Relaxed point defects in Li8CdSn4Te3S10 (C2)

Each is one defect in a periodic cell, named by the atoms that it adds and removes. Nearby atoms may have rearranged, and its site needn't be the most stable one. Unless it was free, the lattice is the bulk crystal's, which may come from another functional.

S in place of one Li atom (Cd3Li23S31Sn12Te9, charge +3), loosely relaxed in r2SCAN:
78
Lattice="6.427 8.7462 0.0051 6.427 -8.7462 0.0051 -1.3859 0 -17" pbc="T T T"
S 3.254 -5.452 -16.459
Li 9.415 -2.629 -16.269
Li 2.724 0.435 -16.195
S 7.762 -4.348 -15.682
S 1.116 -1.299 -15.648
S 7.542 1.248 -15.523
Sn 5.972 -2.952 -15.149
Sn 5.717 2.647 -14.929
S 3.834 -4.364 -14.797
Sn -0.807 -0.19 -14.792
S 10.107 -1.415 -14.316
S 3.727 1.502 -14.331
Li 1.956 -2.421 -13.692
Li 2.205 3.269 -13.7
Li 8.441 0.202 -13.574
Te 6.383 4.478 -12.957
Te 6.363 -7.086 -12.908
Te 6.128 -1.421 -12.909
Li 4.097 6.056 -12.253
Li 3.943 0.345 -12.242
Li 4.055 -5.771 -12.133
S 2.446 -1.42 -11.589
S 8.855 1.391 -11.551
S 2.479 4.38 -11.596
Sn 7.005 -3.167 -10.864
Sn 0.565 -0.184 -10.833
Sn 7.009 2.709 -10.848
S 5.008 -4.42 -10.392
S 5.047 1.407 -10.387
S 5.036 7.263 -10.373
Li 3.08 -2.98 -9.803
Li 9.508 -0.109 -9.762
Li 3.123 2.849 -9.789
S 7.673 -1.651 -9.13
S 1.278 1.319 -9.107
S 7.713 4.206 -9.101
Cd 5.663 -6.037 -8.494
Cd 5.675 -0.207 -8.483
Cd 5.703 5.641 -8.475
S 3.659 -1.633 -7.845
S 10.077 1.301 -7.846
S 3.691 4.214 -7.846
Li 8.289 -2.992 -7.172
Li 1.848 -0.061 -7.165
Li 8.26 2.845 -7.14
S 6.337 -4.416 -6.61
S 6.347 1.4 -6.598
S 6.339 7.269 -6.583
Sn 4.363 -3.155 -6.13
Sn 10.788 -0.2 -6.116
Sn 4.405 2.721 -6.101
S 8.928 -1.458 -5.369
S 2.532 1.457 -5.381
S 8.915 4.384 -5.331
Li 7.391 -5.581 -4.782
Li 7.311 0.208 -4.734
Li 7.369 6.128 -4.702
Te 5.133 -7.142 -4.066
Te 4.981 -1.353 -4.042
Te 5.15 4.488 -4.04
Li 9.258 3.033 -3.398
Li 9.441 -2.57 -3.314
Li 2.838 0.412 -3.256
S 7.838 -4.334 -2.712
S 7.718 1.389 -2.653
S 1.317 -1.374 -2.583
Sn 6.083 -2.929 -2.104
Sn 12.129 -0.264 -2.137
Sn 5.812 2.663 -2.048
S 3.871 1.46 -1.353
S 10.271 -1.428 -1.308
S 4.156 -4.345 -1.14
Li 2.589 3.454 -0.88
Li 8.724 0.346 -0.745
Li 2.15 -2.535 -0.648
Te 6.734 -7.127 -0.105
Te 6.45 -1.161 -0.024
Te 6.533 4.444 -0.001

S in place of one Li atom (Cd3Li23S31Sn12Te9, charge -1), relaxed in r2SCAN:
78
Lattice="6.427 8.7462 0.0051 6.427 -8.7462 0.0051 -1.3859 0 -17" pbc="T T T"
Te 5.178 -1.328 -16.982
Te 5.013 4.435 -16.961
Te 4.83 -7.112 -16.747
Li 9.215 -2.543 -16.213
Li 2.874 0.233 -16.207
S 7.677 -4.326 -15.594
S 1.35 -1.553 -15.599
S 7.285 0.984 -15.487
Sn -0.587 -0.295 -15.019
Sn 5.651 2.574 -14.959
Sn 5.726 -3.149 -14.915
S 3.859 -4.389 -14.257
S 10.322 -1.499 -14.304
S 3.634 1.518 -14.277
Li 2.26 -2.7 -13.69
Li 8.801 0.337 -13.717
Li 2.126 3.28 -13.655
Te 6.396 4.443 -13.013
Te 6.388 -7.219 -12.94
Te 6.489 -1.298 -12.944
Li 4.151 0.199 -12.315
Li 4.173 6.036 -12.258
Li 4.197 -5.583 -12.227
S 2.553 -1.474 -11.573
S 9.001 1.483 -11.547
S 2.533 4.403 -11.526
Sn 7.078 2.738 -10.954
Sn 7.057 -3.063 -10.894
Sn 0.674 -0.19 -10.899
S 5.107 1.448 -10.418
S 5.131 7.262 -10.36
S 5.131 -4.403 -10.32
Li 3.167 -3.002 -9.8
Li 9.604 -0.076 -9.775
Li 3.166 2.847 -9.785
S 7.747 4.213 -9.157
S 7.758 -1.602 -9.084
S 1.362 1.276 -9.093
Cd 5.784 -6.028 -8.456
Cd 5.736 -0.155 -8.518
Cd 5.764 5.659 -8.459
S 3.728 -1.595 -7.876
S 10.187 1.291 -7.811
S 3.728 4.24 -7.832
Li 8.326 2.841 -7.247
Li 8.325 -2.958 -7.139
Li 1.909 -0.073 -7.141
S 6.374 -4.381 -6.557
S 6.367 1.484 -6.627
S 6.384 7.268 -6.532
Sn 4.393 -3.082 -6.09
Sn 10.863 -0.155 -5.998
Sn 4.416 2.774 -6.045
S 8.872 4.432 -5.516
S 2.535 1.495 -5.366
S 8.974 -1.433 -5.345
Li 7.29 0.207 -4.801
Li 7.349 -5.576 -4.667
Li 7.344 6.104 -4.607
Te 5.074 -1.287 -4.081
Te 5.107 -7.124 -3.971
Te 5.071 4.521 -3.973
Li 9.14 3.063 -3.535
Li 9.299 -2.545 -3.172
Li 2.85 0.336 -3.222
S 7.54 1.41 -2.75
S 7.728 -4.368 -2.61
S 1.252 -1.368 -2.557
Sn 5.843 -3.039 -2.034
Sn 5.688 2.669 -1.983
S 3.615 -4.105 -1.93
Sn 12.192 -0.124 -1.855
S 10.206 -1.299 -1.302
S 3.768 1.458 -1.295
Li 9.022 0.916 -0.884
Li 2.165 -2.599 -0.67
Li 8.545 -5.583 -0.618
S 10.08 3.182 -0.499

S in place of one Li atom (Cd3Li23S31Sn12Te9, charge -3), loosely relaxed in r2SCAN:
78
Lattice="6.427 8.7462 0.0051 6.427 -8.7462 0.0051 -1.3859 0 -17" pbc="T T T"
Te 4.811 -7.195 -16.95
Li 8.932 -2.15 -16.271
Li 2.85 0.414 -16.159
S 7.563 -0.032 -15.841
S 7.64 -4.248 -15.664
S 1.28 -1.383 -15.713
Sn 5.904 2.334 -15.401
Sn 5.691 -3.105 -14.951
Sn -0.689 -0.261 -15.026
S 8.316 1.508 -14.679
S 3.793 -4.298 -14.289
S 3.801 1.469 -14.26
S 10.389 -1.613 -14.233
Li 2.111 -2.634 -13.753
Li 2.376 3.322 -13.834
Li 9.036 0.044 -13.078
Te 6.363 4.425 -13.117
Te 6.387 -7.126 -13.035
Te 6.458 -1.277 -12.949
Li 4.155 -5.563 -12.295
Li 4.166 0.259 -12.31
Li 4.308 5.921 -12.194
S 2.526 -1.419 -11.602
S 2.508 4.403 -11.582
S 9.109 1.592 -11.228
Sn 0.641 -0.123 -10.997
Sn 7.089 2.843 -11.028
Sn 7.043 -3.053 -10.928
S 5.09 -4.364 -10.369
S 5.149 1.49 -10.412
S 5.087 7.365 -10.385
Li 3.179 2.86 -9.855
Li 3.123 -2.951 -9.814
Li 9.579 -0.067 -9.624
S 1.327 1.327 -9.166
S 7.746 -1.608 -9.095
S 7.715 4.293 -9.141
Cd 5.757 -5.97 -8.514
Cd 5.777 -0.093 -8.54
Cd 5.74 5.726 -8.529
S 3.762 -1.546 -7.879
S 3.727 4.264 -7.904
S 10.187 1.367 -7.788
Li 8.334 -2.954 -7.19
Li 1.91 -0.017 -7.2
Li 8.32 2.92 -7.239
S 6.385 -4.343 -6.601
S 6.392 1.499 -6.612
S 6.37 7.331 -6.603
Sn 4.441 -3.002 -6.072
Sn 4.444 2.823 -6.09
Sn 10.853 -0.108 -6.004
S 8.888 -1.332 -5.465
S 8.962 4.465 -5.456
S 2.561 1.531 -5.427
Li 7.342 -5.575 -4.719
Li 7.298 0.35 -4.674
Li 7.344 6.118 -4.713
Te 5.047 4.601 -4.088
Te 5.136 -7.113 -4.005
Te 5.141 -1.339 -3.989
Li 9.167 -2.661 -3.45
Li 2.98 0.451 -3.257
Li 9.275 3.309 -3.334
S 7.64 -4.392 -2.651
S 1.421 -1.334 -2.748
S 7.585 1.719 -2.715
Sn 5.644 -3.255 -1.952
Sn 12.269 -0.265 -2.045
Sn 5.729 3.001 -1.868
S 10.235 -1.423 -1.743
S 3.735 -4.474 -1.38
S 3.868 1.592 -1.327
Li 8.756 0.385 -1.129
Li 2.166 -2.688 -0.76
Li 8.556 -5.558 -0.679
Te 6.405 -1.364 -0.065
Te 6.176 4.929 -0.011

S in place of one Li atom (Cd3Li23S31Sn12Te9, charge +2, atomic moments summing to 0.6 μB), loosely relaxed in r2SCAN:
78
Lattice="6.427 8.7462 0.0051 6.427 -8.7462 0.0051 -1.3859 0 -17" pbc="T T T"
S 3.076 -5.141 -16.36
Li 9.369 -2.666 -16.266
Li 2.771 0.354 -16.221
S 7.69 -4.364 -15.665
S 1.168 -1.383 -15.606
S 7.515 1.176 -15.525
Sn 5.932 -2.918 -15.128
Sn -0.779 -0.241 -14.868
Sn 5.715 2.588 -14.949
S 3.718 -4.077 -14.698
S 10.135 -1.46 -14.326
S 3.691 1.504 -14.334
Li 1.969 -2.469 -13.658
Li 2.163 3.258 -13.698
Li 8.513 0.205 -13.591
Te 6.329 -7.12 -12.95
Te 6.365 4.443 -12.967
Te 6.205 -1.374 -12.894
Li 3.968 0.313 -12.266
Li 4.101 6.04 -12.267
Li 4.05 -5.729 -12.182
S 2.448 -1.422 -11.571
S 2.473 4.377 -11.592
S 8.874 1.412 -11.547
Sn 7.002 -3.153 -10.87
Sn 0.554 -0.17 -10.87
Sn 7.006 2.711 -10.867
S 5.01 -4.422 -10.4
S 5.043 1.407 -10.388
S 5.034 7.261 -10.387
Li 3.081 -2.985 -9.795
Li 9.515 -0.103 -9.761
Li 3.114 2.844 -9.796
S 7.679 -1.646 -9.121
S 1.268 1.315 -9.119
S 7.705 4.202 -9.107
Cd 5.666 -6.029 -8.492
Cd 5.677 -0.205 -8.487
Cd 5.698 5.647 -8.489
S 3.696 4.209 -7.854
S 3.667 -1.638 -7.84
S 10.094 1.292 -7.834
Li 8.306 -2.989 -7.171
Li 1.855 -0.058 -7.173
Li 8.277 2.842 -7.15
S 6.359 -4.413 -6.615
S 6.351 1.407 -6.606
S 6.348 7.27 -6.599
Sn 4.394 -3.14 -6.111
Sn 10.809 -0.191 -6.082
Sn 4.404 2.724 -6.094
S 8.944 -1.464 -5.367
S 2.525 1.462 -5.388
S 8.962 4.357 -5.337
Li 7.374 -5.584 -4.759
Li 7.362 6.061 -4.752
Li 7.344 0.223 -4.74
Te 5.047 -1.327 -4.054
Te 5.15 -7.172 -4.029
Te 5.143 4.472 -4.042
Li 9.405 -2.61 -3.297
Li 2.859 0.36 -3.269
Li 9.303 3.092 -3.336
S 7.774 -4.353 -2.678
S 1.355 -1.474 -2.681
S 7.748 1.424 -2.671
Sn 6.029 -2.925 -2.056
Sn 12.213 -0.325 -2.109
Sn 5.822 2.664 -2.042
S 3.883 1.455 -1.369
S 10.311 -1.477 -1.338
S 3.995 -4.091 -1.081
Li 8.839 0.37 -0.796
Li 2.474 3.351 -0.838
Li 2.108 -2.477 -0.651
Te 6.703 -7.243 -0.101
Te 6.565 -1.108 -0.066
Te 6.52 4.425 0.005

S in place of one Li atom (Cd3Li23S31Sn12Te9, charge -2, atomic moments summing to 0.6 μB), loosely relaxed in r2SCAN:
78
Lattice="6.427 8.7462 0.0051 6.427 -8.7462 0.0051 -1.3859 0 -17" pbc="T T T"
Te 4.866 -7.155 -16.959
Li 8.838 -2.001 -16.174
Li 2.852 0.366 -16.189
S 7.378 0.145 -15.953
S 7.668 -4.196 -15.676
S 1.263 -1.412 -15.681
Sn 5.826 2.602 -15.063
Sn 5.681 -3.102 -14.98
Sn -0.686 -0.239 -15.023
S 8.244 1.778 -14.969
S 3.807 -4.308 -14.283
S 10.32 -1.514 -14.251
S 3.743 1.501 -14.258
Li 2.264 3.348 -13.804
Li 2.165 -2.611 -13.737
Li 8.861 0.209 -13.329
Te 6.39 -7.116 -13.021
Te 6.421 -1.271 -12.969
Te 6.362 4.552 -12.946
Li 4.152 -5.552 -12.278
Li 4.165 0.274 -12.29
Li 4.198 6.039 -12.185
S 2.543 -1.401 -11.595
S 2.494 4.428 -11.59
S 9.051 1.566 -11.341
Sn 0.654 -0.117 -10.973
Sn 7.027 -3.033 -10.939
Sn 7.087 2.847 -10.942
S 5.087 -4.359 -10.368
S 5.133 1.504 -10.4
S 5.105 7.371 -10.354
Li 3.138 -2.945 -9.813
Li 3.169 2.894 -9.842
Li 9.576 -0.044 -9.671
S 1.338 1.343 -9.155
S 7.745 -1.597 -9.11
S 7.748 4.288 -9.09
Cd 5.755 -5.973 -8.51
Cd 5.754 -0.119 -8.541
Cd 5.755 5.726 -8.499
S 3.748 -1.563 -7.877
S 3.741 4.267 -7.884
S 10.183 1.354 -7.794
Li 8.329 -2.957 -7.191
Li 1.913 -0.023 -7.2
Li 8.334 2.898 -7.19
S 6.385 -4.358 -6.603
S 6.394 1.477 -6.633
S 6.393 7.316 -6.577
Sn 4.437 -3.024 -6.078
Sn 4.447 2.796 -6.091
Sn 10.863 -0.132 -6.02
S 8.93 -1.381 -5.433
S 2.564 1.509 -5.421
S 8.97 4.444 -5.43
Li 7.352 -5.588 -4.724
Li 7.302 0.28 -4.743
Li 7.364 6.101 -4.688
Te 5.086 4.542 -4.055
Te 5.135 -7.136 -3.995
Te 5.153 -1.366 -4.008
Li 9.232 -2.677 -3.4
Li 2.982 0.384 -3.284
Li 9.277 3.283 -3.32
S 7.631 1.608 -2.775
S 7.68 -4.401 -2.662
S 1.442 -1.383 -2.7
Sn 5.668 -3.285 -1.996
Sn 12.32 -0.25 -2.03
Sn 5.75 2.826 -1.936
S 10.399 -1.568 -1.632
S 3.779 -4.506 -1.379
Li 8.798 0.204 -1.261
S 3.848 1.522 -1.339
Li 8.603 -5.539 -0.689
Li 2.239 -2.719 -0.748
Te 6.369 -1.393 -0.098
Te 6.301 4.687 -0.001

S in place of one Cd atom (Cd2Li24S31Sn12Te9, charge +2), loosely relaxed in r2SCAN:
78
Lattice="6.427 8.7462 0.0051 6.427 -8.7462 0.0051 -1.3859 0 -17" pbc="T T T"
Te 5.013 4.499 -16.989
Te 5.027 -1.343 -16.896
Li 9.152 -2.625 -16.29
Li 2.728 0.29 -16.245
Li 9.159 3.18 -16.233
S 7.614 -4.408 -15.612
S 1.146 -1.475 -15.649
S 7.601 1.411 -15.603
Sn -0.811 -0.277 -15.068
Sn 5.658 -3.256 -14.962
Sn 5.661 2.635 -15.02
S 10.102 -1.453 -14.362
S 3.703 -4.431 -14.298
S 3.745 1.414 -14.333
Li 2.135 -2.645 -13.773
Li 2.185 3.174 -13.755
Li 8.476 0.233 -13.693
Te 6.321 -7.201 -13.056
Te 6.328 4.46 -13.019
Te 6.217 -1.548 -12.796
Li 4.014 -5.818 -12.378
Li 4.108 6.016 -12.372
Li 4.041 0.238 -12.26
S 2.463 -1.496 -11.607
S 8.83 1.411 -11.582
S 2.599 4.28 -11.586
Sn 0.486 -0.296 -11.121
Sn 6.96 2.737 -10.959
Sn 7.249 -3.154 -10.805
S 5.051 1.388 -10.378
S 4.99 7.214 -10.427
S 5.346 -4.828 -10.004
Li 9.556 -0.09 -9.907
Li 3.205 2.826 -9.763
Li 2.937 -2.915 -9.711
S 1.201 1.219 -9.294
S 7.671 4.217 -9.173
S 7.801 -1.623 -9.059
S 6.034 -6.05 -8.471
Cd 5.769 -0.155 -8.462
Cd 5.66 5.643 -8.503
S 10.746 1.631 -8.034
S 3.761 -1.592 -7.882
S 3.679 4.225 -7.843
Li 1.994 -0.046 -7.205
Li 8.383 -2.93 -7.098
Li 8.206 3.078 -7.146
S 6.512 7.267 -6.662
S 6.412 1.496 -6.615
S 6.368 -4.194 -6.442
Sn 4.427 2.766 -6.055
Sn 4.397 -2.954 -5.968
Sn 11.164 -0.057 -5.989
S 9.089 -1.103 -5.634
S 2.514 1.504 -5.442
S 8.958 4.458 -5.358
Li 7.428 -5.496 -4.657
Li 7.394 0.389 -4.696
Li 7.33 6.073 -4.665
Te 5.186 -7.037 -3.958
Te 5.074 4.523 -4.025
Te 5.144 -1.212 -3.943
Li 9.271 -2.443 -3.398
Li 2.844 0.367 -3.277
Li 9.256 3.293 -3.24
S 1.285 -1.408 -2.667
S 7.773 -4.223 -2.645
S 7.709 1.525 -2.614
Sn 5.789 -3.101 -1.982
Sn 12.197 -0.226 -1.994
Sn 5.739 2.703 -2.001
S 3.878 -4.364 -1.365
S 10.246 -1.433 -1.424
S 3.818 1.48 -1.357
Li 8.678 -5.501 -0.778
Li 2.245 -2.635 -0.782
Li 8.653 0.288 -0.735
Te 6.395 -7.14 -0.011

S in place of one Cd atom (Cd2Li24S31Sn12Te9, charge +1, atomic moments summing to 0.6 μB), loosely relaxed in r2SCAN:
78
Lattice="6.427 8.7462 0.0051 6.427 -8.7462 0.0051 -1.3859 0 -17" pbc="T T T"
Li 9.198 -2.622 -16.252
Li 2.777 -5.5 -16.244
Li 2.798 0.304 -16.228
S 7.63 1.483 -15.652
S 7.611 -4.359 -15.612
S 1.203 -1.434 -15.602
Sn 5.691 -3.114 -14.988
Sn -0.753 -0.235 -15.017
Sn 5.698 2.693 -15.006
S 3.737 -4.305 -14.358
S 10.15 -1.417 -14.358
S 3.746 1.513 -14.347
Li 2.191 -2.551 -13.686
Li 8.597 0.361 -13.745
Li 2.152 3.242 -13.723
Te 6.276 -7.126 -12.99
Te 6.353 -1.272 -13.002
Te 6.361 4.511 -13
Li 4.057 5.982 -12.386
Li 4.06 -5.489 -12.279
Li 4.108 0.31 -12.296
S 8.92 1.518 -11.614
S 2.448 4.384 -11.596
S 2.479 -1.336 -11.533
Sn 0.434 -0.262 -11.081
Sn 7.01 -3.026 -10.949
Sn 7.019 2.772 -10.95
S 5.041 -4.243 -10.465
S 5.051 1.483 -10.378
S 4.994 7.142 -10.446
Li 9.499 -0.16 -10.014
Li 3.138 -2.911 -9.776
Li 3.219 3.007 -9.803
S 7.735 -1.559 -9.158
S 7.76 4.234 -9.168
S 0.896 1.132 -9.008
S 5.65 -6.542 -8.484
Cd 5.731 -0.141 -8.494
Cd 5.75 5.621 -8.498
S 10.445 1.06 -7.936
S 3.721 -1.553 -7.833
S 3.738 4.236 -7.818
Li 8.333 -2.935 -7.236
Li 8.303 2.947 -7.208
Li 1.947 -0.142 -6.978
S 6.435 1.467 -6.609
S 6.43 -4.265 -6.544
S 6.471 7.135 -6.538
Sn 4.456 -3.037 -6.061
Sn 4.472 2.763 -6.041
Sn 10.999 -0.322 -5.886
S 8.966 -1.412 -5.426
S 2.567 1.515 -5.374
S 9.032 4.361 -5.41
Li 7.401 -5.518 -4.722
Li 7.362 0.276 -4.685
Li 7.431 5.97 -4.608
Te 5.175 -7.156 -4.013
Te 5.117 -1.297 -4.002
Te 5.129 4.495 -3.988
Li 9.288 -2.606 -3.272
Li 9.323 3.236 -3.268
Li 2.884 0.356 -3.242
S 7.72 -4.344 -2.633
S 1.333 -1.423 -2.631
S 7.741 1.498 -2.644
Sn 5.781 -3.129 -2.005
Sn 12.231 -0.247 -1.975
Sn 5.791 2.678 -1.979
S 3.857 -4.363 -1.374
S 10.279 -1.446 -1.379
S 3.854 1.476 -1.334
Li 8.697 0.306 -0.758
Li 8.7 -5.511 -0.737
Li 2.286 -2.614 -0.728
Te 6.432 -7.13 -0.001
Te 6.438 -1.311 -0.008
Te 6.437 4.522 0.001

S in place of one Sn atom (Cd3Li24S31Sn11Te9, charge +2), loosely relaxed in r2SCAN:
78
Lattice="6.427 8.7462 0.0051 6.427 -8.7462 0.0051 -1.3859 0 -17" pbc="T T T"
Te 5.035 -1.414 -16.927
Li 2.788 -5.575 -16.302
Li 9.138 -2.516 -16.247
Li 2.719 0.292 -16.186
S 7.253 -4.181 -15.69
S 1.167 -1.508 -15.65
S 7.598 1.486 -15.577
S 5.688 -3.046 -15.067
Sn -0.772 -0.294 -15.016
Sn 5.658 2.736 -15.026
S 4.052 -4.145 -14.54
S 3.616 1.679 -14.395
S 10.126 -1.464 -14.314
Li 2.023 3.413 -13.776
Li 2.195 -2.519 -13.732
Li 8.679 0.403 -13.677
Te 6.425 -7.213 -13.022
Te 6.416 4.503 -12.988
Te 6.235 -0.738 -12.47
Li 3.646 0.374 -12.43
Li 4.417 -5.401 -12.347
Li 4.15 6.098 -12.276
S 8.817 -4.183 -11.697
S 9.301 1.617 -11.68
S 2.473 -1.476 -11.557
Sn 7.357 2.765 -11.041
Sn 0.572 -0.206 -10.905
Sn 7.054 -2.898 -10.761
S 5.625 0.897 -10.746
S 5.137 -4.28 -10.359
S 5.06 7.246 -10.376
Li 2.796 3.05 -9.856
Li 9.652 0.006 -9.82
Li 3.144 -2.977 -9.745
S 1.303 1.297 -9.163
S 7.742 4.153 -9.132
S 7.928 -1.607 -8.953
Cd 5.734 -5.982 -8.476
Cd 5.728 5.63 -8.489
Cd 5.879 -0.347 -8.233
S 10.175 1.313 -7.857
S 3.756 4.121 -7.92
S 3.762 -1.625 -7.813
Li 1.897 -0.079 -7.191
Li 8.369 2.83 -7.159
Li 8.41 -3.079 -7.08
S 6.392 -4.401 -6.573
S 6.404 1.45 -6.581
S 6.387 7.242 -6.62
Sn 10.861 -0.189 -6.085
Sn 4.394 2.687 -6.072
Sn 4.42 -3.128 -6.022
S 8.977 -1.45 -5.389
S 2.518 1.421 -5.392
S 8.946 4.365 -5.377
Li 7.347 -5.643 -4.702
Li 7.382 0.221 -4.674
Li 7.345 6.053 -4.716
Te 5.095 -7.183 -4.03
Te 5.12 -1.362 -3.978
Te 5.087 4.469 -4.029
Li 9.282 -2.608 -3.275
Li 2.856 0.266 -3.266
Li 9.259 3.158 -3.269
S 7.717 -4.38 -2.657
S 1.262 -1.468 -2.664
S 7.668 1.41 -2.569
Sn 5.746 -3.241 -2.014
Sn 12.171 -0.271 -2.036
Sn 5.726 2.646 -2.005
S 3.8 -4.414 -1.363
S 10.229 -1.459 -1.37
S 3.832 1.384 -1.328
Li 8.585 -5.663 -0.838
Li 2.201 -2.656 -0.784
Li 8.731 0.323 -0.696
Te 6.381 -7.209 0.003
Te 6.311 4.539 -0.02

S in place of one Sn atom (Cd3Li24S31Sn11Te9, charge +1, atomic moments summing to 0.6 μB), loosely relaxed in r2SCAN:
78
Lattice="6.427 8.7462 0.0051 6.427 -8.7462 0.0051 -1.3859 0 -17" pbc="T T T"
Te 5.017 -7.183 -16.981
Li 2.741 0.283 -16.294
Li 2.846 -5.475 -16.244
Li 9.086 -2.543 -16.213
S 1.18 -1.499 -15.648
S 7.644 1.526 -15.642
S 7.346 -4.247 -15.484
Sn 5.682 2.721 -15.058
Sn -0.754 -0.287 -15.005
S 5.78 -3.12 -14.802
S 3.675 1.603 -14.428
S 4.102 -4.213 -14.343
S 10.149 -1.471 -14.315
Li 2.275 -2.533 -13.755
Li 8.618 0.345 -13.735
Li 2.116 3.324 -13.72
Te 6.443 -7.222 -13.002
Te 6.434 4.476 -13.017
Te 6.167 -0.947 -12.628
Li 3.667 0.394 -12.392
Li 4.39 -5.501 -12.279
Li 4.166 6.067 -12.288
S 9.249 1.524 -11.703
S 2.448 4.495 -11.652
S 2.471 -1.481 -11.561
Sn 7.305 2.694 -11.085
Sn 0.569 -0.22 -10.907
Sn 7.052 -2.971 -10.813
S 5.591 0.849 -10.824
S 5.058 7.227 -10.377
S 5.139 -4.34 -10.331
Li 3.135 -3.013 -9.777
Li 9.632 -0.029 -9.818
Li 2.804 3.017 -9.799
S 7.724 4.104 -9.182
S 1.297 1.269 -9.144
S 7.889 -1.634 -9.006
Cd 5.746 5.61 -8.503
Cd 5.74 -6.003 -8.438
Cd 5.837 -0.32 -8.352
S 3.744 -1.634 -7.857
S 10.167 1.295 -7.85
S 3.747 4.146 -7.909
Li 1.904 -0.09 -7.181
Li 8.352 2.827 -7.175
Li 8.385 -3.059 -7.096
S 6.388 -4.397 -6.556
S 6.371 1.442 -6.637
S 6.381 7.235 -6.622
Sn 10.854 -0.198 -6.071
Sn 4.391 2.703 -6.073
Sn 4.418 -3.098 -6.038
S 8.958 -1.445 -5.383
S 2.496 1.456 -5.404
S 8.946 4.381 -5.405
Li 7.351 0.244 -4.705
Li 7.346 6.059 -4.712
Li 7.345 -5.594 -4.65
Te 5.081 4.492 -4.056
Te 5.093 -7.172 -4.019
Te 5.09 -1.315 -4.025
Li 9.273 -2.601 -3.257
Li 2.844 0.306 -3.269
Li 9.284 3.261 -3.252
S 1.267 -1.451 -2.659
S 7.678 1.516 -2.654
S 7.684 -4.322 -2.616
Sn 5.761 -3.09 -1.953
Sn 12.177 -0.256 -2.01
Sn 5.711 2.684 -2.029
S 10.237 -1.449 -1.354
S 3.756 1.516 -1.366
S 3.842 -4.357 -1.339
Li 2.201 -2.655 -0.771
Li 8.665 0.326 -0.766
Li 8.588 -5.495 -0.743
Te 6.396 -1.209 -0.037
Te 6.302 4.535 -0.017

Te in place of one Li atom (Cd3Li23S30Sn12Te10, charge +1), loosely relaxed in r2SCAN:
78
Lattice="6.427 8.7462 0.0051 6.427 -8.7462 0.0051 -1.3859 0 -17" pbc="T T T"
Te 4.952 -1.441 -16.927
Li 9.186 -2.687 -16.246
Li 2.758 0.347 -16.236
Te 2.528 -4.807 -16.082
S 7.819 1.758 -15.688
S 7.583 -4.457 -15.6
S 1.22 -1.43 -15.64
Sn -0.742 -0.267 -15.015
Sn 5.673 2.838 -14.969
Sn 5.768 -3.148 -14.854
S 10.177 -1.486 -14.364
S 3.867 1.446 -14.369
S 3.799 -4.129 -13.82
Li 8.73 0.322 -13.708
Li 2.195 3.171 -13.702
Li 2.095 -2.405 -13.626
Te 6.372 -7.183 -13.01
Te 6.447 -1.271 -12.936
Te 6.39 4.539 -12.926
Li 4.15 0.253 -12.259
Li 4.105 6.085 -12.285
Li 4.202 -5.737 -12.058
S 8.917 1.428 -11.577
S 2.533 4.38 -11.614
S 2.525 -1.373 -11.54
Sn 7.099 -3.088 -10.889
Sn 0.61 -0.142 -10.888
Sn 7.053 2.729 -10.891
S 5.094 1.44 -10.382
S 5.092 7.271 -10.404
S 5.132 -4.353 -10.333
Li 3.154 -2.962 -9.812
Li 9.587 -0.079 -9.782
Li 3.144 2.852 -9.812
S 7.772 -1.617 -9.113
S 1.311 1.334 -9.12
S 7.759 4.225 -9.146
Cd 5.75 -0.19 -8.489
Cd 5.732 5.648 -8.509
Cd 5.75 -5.984 -8.436
S 3.732 -1.609 -7.861
S 10.166 1.303 -7.863
S 3.729 4.209 -7.869
Li 8.339 -2.994 -7.17
Li 1.895 -0.07 -7.197
Li 8.33 2.835 -7.219
S 6.394 -4.379 -6.553
S 6.395 1.43 -6.606
S 6.384 7.258 -6.625
Sn 4.415 -3.091 -6.088
Sn 10.847 -0.198 -6.1
Sn 4.416 2.711 -6.106
S 8.952 4.373 -5.451
S 8.965 -1.458 -5.399
S 2.537 1.447 -5.407
Li 7.345 6.023 -4.771
Li 7.354 -5.638 -4.71
Li 7.377 0.225 -4.73
Te 5.11 -1.298 -4.061
Te 5.1 -7.2 -4.03
Te 5.107 4.468 -4.043
Li 9.217 3.065 -3.438
Li 9.302 -2.657 -3.307
Li 2.843 0.301 -3.281
S 1.276 -1.487 -2.747
S 7.707 -4.403 -2.647
S 7.66 1.4 -2.611
Sn 5.796 -3.129 -2.122
Sn 12.181 -0.339 -2.062
Sn 5.717 2.64 -2.035
S 3.662 -4.211 -1.702
S 10.246 -1.544 -1.379
S 3.791 1.447 -1.347
Li 2.189 -2.481 -0.794
Li 8.727 0.232 -0.804
Li 8.578 -5.606 -0.729
Te 6.391 -7.298 -0.055
Te 6.406 4.529 -0.072
